Relaxed structures: Pbcn CaB2O4(101) on Fm-3m SrSe(100)

1 cell of CaB2O4(101) on 3 of SrSe(100), with [010] along [011]; the film is strained by +3.4% and +1.0% in the plane and −1.3% along its normal. The learned potential PET-MAD placed the film on the substrate, for up to three pairs of terminations. DFT then relaxed up to 6 Å on each side of the interface, with the rest of the substrate held and the rest of the film rigid, and the same atoms of each slab alone.

The strained slab of Pbcn CaB2O4(101) alone (28 B, 14 Ca and 56 O atoms), relaxed in r2SCAN+rVV10:
98
Lattice="4.4203 0 0 0 13.2608 0 0 0 32" pbc="T T F"
O 0.582 10.004 6.7
B 1.927 9.69 6.951
O 2.336 8.446 7.076
O 2.781 10.818 7.126
B 4.168 10.785 7.444
O 0.189 0.996 7.779
Ca 2.134 13 8.065
Ca 2.361 6.672 8.241
B 4.2 2.059 8.419
O 0.151 11.592 8.442
O 2.792 2.206 8.633
B 1.984 3.302 8.904
O 0.586 3.084 8.976
O 2.419 4.542 9.147
O 0.036 6.82 9.252
B 0.418 7.972 9.825
O 1.812 8.13 9.967
O 4.025 8.996 10.271
O 2.126 12.902 10.333
B 2.631 9.155 10.443
Ca 4.326 4.853 10.629
Ca 0.155 11.54 10.677
B 2.556 0.632 11.092
O 2.21 10.235 11.069
O 3.954 0.717 11.323
O 1.742 1.58 11.725
B 0.341 1.798 11.67
O 2.338 5.295 11.947
O 4.326 3.007 12.001
O 0.512 6.707 12.334
B 1.915 6.48 12.375
O 2.722 7.542 12.788
B 4.126 7.651 12.977
O 0.142 11.384 12.987
Ca 2.361 3.389 13.352
Ca 2.141 10.017 13.353
O 0.138 8.661 13.716
B 4.125 12.388 13.732
O 2.722 12.494 13.924
B 1.915 0.297 14.334
O 0.513 0.068 14.375
O 2.343 1.491 14.718
O 4.373 3.852 14.656
B 0.384 5.045 15.039
O 1.787 5.275 14.997
O 3.996 6.108 15.45
B 2.594 6.218 15.64
O 2.164 9.944 15.656
Ca 4.353 1.956 16.017
Ca 0.161 8.586 16.018
O 2.161 7.226 16.383
B 2.595 10.954 16.396
O 3.998 11.064 16.582
O 1.787 11.898 17.037
B 0.384 12.127 16.996
O 2.344 2.421 17.321
O 4.376 0.058 17.385
B 1.915 3.613 17.706
O 0.512 3.84 17.665
O 2.722 4.675 18.119
B 4.126 4.784 18.308
O 0.142 8.517 18.318
Ca 2.361 0.522 18.683
Ca 2.141 7.15 18.685
O 0.138 5.794 19.047
B 4.125 9.521 19.063
O 2.722 9.627 19.255
O 0.513 10.462 19.707
B 1.915 10.691 19.665
O 4.328 0.902 20.029
O 2.337 11.877 20.09
O 1.742 2.326 20.313
B 0.343 2.109 20.365
O 3.954 3.187 20.714
B 2.556 3.275 20.944
O 2.213 6.924 20.962
Ca 0.144 5.621 21.363
Ca 4.332 12.322 21.409
B 2.631 7.998 21.597
O 2.124 4.271 21.694
O 4.023 8.162 21.777
O 1.811 9.014 22.083
B 0.419 9.188 22.212
O 0.046 10.349 22.766
O 2.438 12.63 22.903
B 2.001 0.61 23.146
O 0.605 0.824 23.077
O 2.81 1.704 23.415
B 4.216 1.848 23.637
O 0.12 5.568 23.604
Ca 2.37 10.497 23.77
Ca 2.129 4.194 23.966
O 0.213 2.908 24.274
B 4.14 6.416 24.573
O 2.754 6.399 24.887
O 2.324 8.772 25.013
B 1.904 7.528 25.086
O 0.555 7.216 25.293
